Relaxed surfaces of Ba2CaMoO6 (Fm-3m)

Miller indices refer to the conventional cell with roughly a = 8.4 Å. A slab's termination, or an adsorbate's site, needn't be the most stable one. Unless it was free, the lattice is the bulk crystal's, which may come from another functional.

A (511) slab (28 Ba, 14 Ca, 14 Mo and 84 O atoms), relaxed in r2SCAN:
140
Lattice="11.8664 0 0 -2.9666 15.4149 0 0 0 27.1037" pbc="T T F"
O 2.489 3.933 7.287
O 9.434 3.97 7.27
Ca 5.946 1.476 7.978
O 7.609 2.574 8.613
O 3.007 10.435 8.557
O 8.943 10.489 8.568
Ba -0.046 10.564 8.567
Ba 5.932 10.574 8.585
O 4.288 2.549 8.683
Mo 3.024 4.045 8.911
Mo 8.851 4.064 8.879
O -0.22 12.999 8.911
O 5.746 13.022 8.957
O 7.519 5.236 9.324
O 4.361 5.207 9.378
Ba 3.077 13.005 9.373
Ba 8.972 13.088 9.359
O 1.65 5.199 9.508
O 10.23 5.2 9.517
Ca 0 6.74 9.513
Ca 5.935 6.83 9.526
O 6.008 0.263 9.823
O -1.562 8.464 9.913
O 1.554 8.461 9.903
O 4.395 8.471 9.915
O 7.467 8.505 9.855
Ba 2.957 0.429 9.98
Ba 8.893 0.422 9.987
O 0.01 0.509 10.138
Mo 2.959 9.643 10.226
Mo 8.898 9.667 10.232
O 2.495 2.961 10.383
O 9.32 2.989 10.387
Ba -0.013 3.426 10.833
Ba 5.96 3.391 10.78
O -1.607 10.985 10.842
O 1.616 11.012 10.768
O 4.322 11 10.831
O 7.551 11.034 10.769
Ca 0.003 12.581 11.139
Ca 5.947 12.569 11.183
O 1.626 14.122 11.494
O 7.521 14.112 11.55
Ba 2.938 6.403 11.608
Ba 8.927 6.409 11.596
O -1.622 14.079 11.577
O 4.325 14.086 11.647
O 0.018 6.438 11.773
O 5.967 6.458 11.772
Mo 11.863 0.01 11.95
Mo 2.965 15.399 11.904
O 4.601 1.347 12.044
O 7.294 1.318 12.102
O 8.821 9.077 12.15
O 2.968 9.092 12.164
Ba -0.009 9.19 12.311
Ba 5.935 9.174 12.292
O 10.52 1.27 12.437
O 1.372 1.219 12.463
Ca 2.954 2.832 12.701
Ca 8.92 2.851 12.696
O 7.293 4.447 13.03
O 4.567 4.468 12.99
O 10.484 4.472 13.047
O 1.356 4.43 13.063
Ba 2.899 11.893 13.102
Ba 8.965 11.999 13.097
O 0.059 12.096 13.34
O 6.004 11.822 13.393
Mo 0 5.709 13.552
Mo 5.933 5.709 13.552
O 2.896 15.011 13.71
O 8.841 14.737 13.764
O 10.511 6.989 14.041
Ba -0.065 14.834 14.007
Ba 6.001 14.94 14.002
O 1.382 6.946 14.056
O 4.574 6.971 14.074
O 7.299 6.95 14.114
Ca 2.947 8.568 14.407
Ca 8.913 8.586 14.403
O -1.372 10.199 14.64
O 1.346 10.148 14.667
Ba 0.009 2.229 14.793
Ba 5.932 2.245 14.812
O 8.898 2.327 14.94
O 3.046 2.342 14.954
O 4.572 10.1 15.002
O 7.266 10.072 15.06
Mo 0.004 11.408 15.154
Mo 5.935 11.434 15.2
O -0.018 4.98 15.33
O 5.9 4.961 15.332
Ba 2.939 5.009 15.508
Ba 8.929 5.015 15.496
O 4.575 12.748 15.457
O -1.345 12.754 15.526
O 1.379 12.722 15.554
O 7.274 12.712 15.61
Ca 2.953 14.264 15.921
Ca 8.897 14.252 15.965
O 1.607 0.434 16.262
O 4.316 0.385 16.335
O 7.545 0.418 16.273
O 10.25 0.406 16.336
Ba 0.013 7.992 16.271
Ba 5.907 8.028 16.324
O 2.546 8.43 16.717
O 9.371 8.458 16.72
Mo 2.968 1.752 16.872
Mo 8.907 1.775 16.878
O -0.01 10.909 16.966
Ba 2.973 10.996 17.116
Ba 8.909 10.989 17.123
O 4.399 2.913 17.249
O 7.472 2.947 17.188
O 1.562 2.954 17.19
O 10.312 2.957 17.201
O 5.858 11.155 17.281
Ca 5.931 4.589 17.578
Ca 0 4.679 17.591
O 1.637 6.219 17.586
O 10.216 6.219 17.596
O 7.506 6.211 17.725
Ba -0.072 13.745 17.745
Ba 5.823 13.829 17.73
O 4.347 6.183 17.78
O 3.154 13.811 18.147
Mo 3.015 7.354 18.225
Mo 8.842 7.374 18.193
O 9.12 13.835 18.193
O 7.578 8.87 18.42
Ba 5.934 0.844 18.519
Ba 0.046 0.854 18.537
O 2.923 0.93 18.536
O 8.859 0.984 18.547
O 4.257 8.844 18.491
Ca 5.92 9.942 19.126
O 2.432 7.448 19.834
O 9.378 7.486 19.817

A (310) slab (16 Ba, 8 Ca, 8 Mo and 48 O atoms), relaxed in r2SCAN with the first 36 atoms held:
80
Lattice="8.3908 0 0 0 13.2671 0 0 0 26.3011" pbc="T T F"
Mo 0 2.653 11.16
O 1.92 2.653 11.16
Ca 4.195 2.653 11.16
O 6.471 2.653 11.16
Ba 2.098 9.287 11.16
Ba 6.293 9.287 11.16
O 4.195 11.333 11.655
O 0 4.475 11.768
O 4.195 4.812 11.88
O 0 11.221 11.993
Ba 2.098 0 12.487
Ba 6.293 0 12.487
Ca 0 6.634 12.487
O 2.276 6.634 12.487
Mo 4.195 6.634 12.487
O 6.115 6.634 12.487
O 0 2.046 12.982
O 4.195 8.455 13.094
O 0 8.792 13.207
O 4.195 1.934 13.319
Ba 2.098 3.98 13.814
Ba 6.293 3.98 13.814
Mo 0 10.614 13.814
O 1.92 10.614 13.814
Ca 4.195 10.614 13.814
O 6.471 10.614 13.814
O 4.195 6.026 14.308
O 0 12.435 14.421
O 4.195 12.773 14.534
O 0 5.914 14.646
Ca 0 1.327 15.141
O 2.276 1.327 15.141
Mo 4.195 1.327 15.141
O 6.115 1.327 15.141
Ba 2.098 7.96 15.141
Ba 6.293 7.96 15.141
O 0 7.641 6.935
O 4.195 12.839 8.178
Ca 4.195 8.106 8.541
Mo 0 7.966 8.618
Ba 2.314 1.396 8.791
Ba 6.077 1.396 8.791
O 1.926 7.723 8.774
O 6.465 7.723 8.774
O 4.195 3.163 8.961
O 0 9.676 9.26
O 4.195 10.115 9.311
O 0 3.267 9.352
Ca 0 11.879 9.849
Mo 4.195 11.924 9.762
O 2.266 12.051 9.903
O 6.125 12.051 9.903
Ba 2.102 5.224 9.961
Ba 6.288 5.224 9.961
O 0 6.8 10.15
O 0 0.82 10.471
O 4.195 0.519 10.607
O 4.195 7.206 10.634
O 0 3.461 15.694
O 0 10.042 15.667
O 4.195 3.161 15.83
O 4.195 10.447 16.151
Ba 2.093 12.024 16.34
Ba 6.298 12.024 16.34
O 1.93 5.196 16.398
O 6.461 5.196 16.398
Mo 0 5.323 16.539
Ca 4.195 5.369 16.452
O 4.195 0.713 16.95
O 0 7.133 16.99
O 4.195 7.571 17.041
O 0 0.817 17.34
Ba 1.881 2.584 17.51
Ba 6.51 2.584 17.51
O 2.27 9.524 17.527
O 6.121 9.524 17.527
Mo 4.195 9.282 17.683
Ca 0 9.141 17.76
O 0 4.408 18.123
O 4.195 9.606 19.366

A (210) slab (12 Ba, 6 Ca, 6 Mo and 36 O atoms), relaxed in r2SCAN with the first 29 atoms held:
60
Lattice="8.3908 0 0 -4.1954 9.3812 0 0 0 27.7569" pbc="T T F"
Ca 0 3.752 11.493
O 2.276 3.752 11.493
Mo 4.195 3.752 11.493
O 6.115 3.752 11.493
O 0 8.364 11.652
Ba 2.098 0.938 12.431
Ba 6.293 0.938 12.431
O 4.195 5.47 12.352
O 0 5.788 12.511
O 4.195 2.894 13.21
O -1.92 7.505 13.37
Mo 0 7.505 13.37
O 1.92 7.505 13.37
Ca 4.195 7.505 13.37
O 0 2.735 13.529
O 0 9.222 14.228
Ba -2.098 4.691 14.308
Ba 2.098 4.691 14.308
O 0 0.159 14.387
O 0 6.646 15.087
Mo 0 1.876 15.246
O 1.92 1.876 15.246
Ca 4.195 1.876 15.246
O 6.471 1.876 15.246
O 4.195 6.487 15.405
O 0 3.593 16.104
Ba -2.098 8.443 16.184
Ba 2.098 8.443 16.184
O 4.195 3.912 16.264
O 0 1.09 8.078
O 4.195 7.637 8.866
Ba 1.862 2.837 8.964
Ba 6.529 2.837 8.964
O 0 4.499 9.342
Mo 4.195 9.315 9.491
O 1.964 0.004 9.655
Ca 4.195 0.016 9.726
O 6.427 0.004 9.655
O 4.195 4.546 9.784
O 0 1.678 10.636
O 4.195 1.998 10.596
Ba -2.266 6.575 10.606
Ba 2.266 6.575 10.606
O 4.195 8.467 11.346
O 0 1.082 17.023
O -2.259 5.6 17.044
O 2.259 5.6 17.044
Ca 0 5.707 17.092
Mo 4.195 5.693 17.234
O 4.195 1.251 17.439
Ba 2.252 2.896 17.824
Ba 6.139 2.896 17.824
O 4.195 7.446 17.882
O 0 7.746 18.054
O 4.195 4.648 18.715
O 2.304 0.331 18.838
O 6.087 0.331 18.838
Mo 0 9.323 18.941
Ca 4.195 9.301 18.961
O 0 9.254 20.648
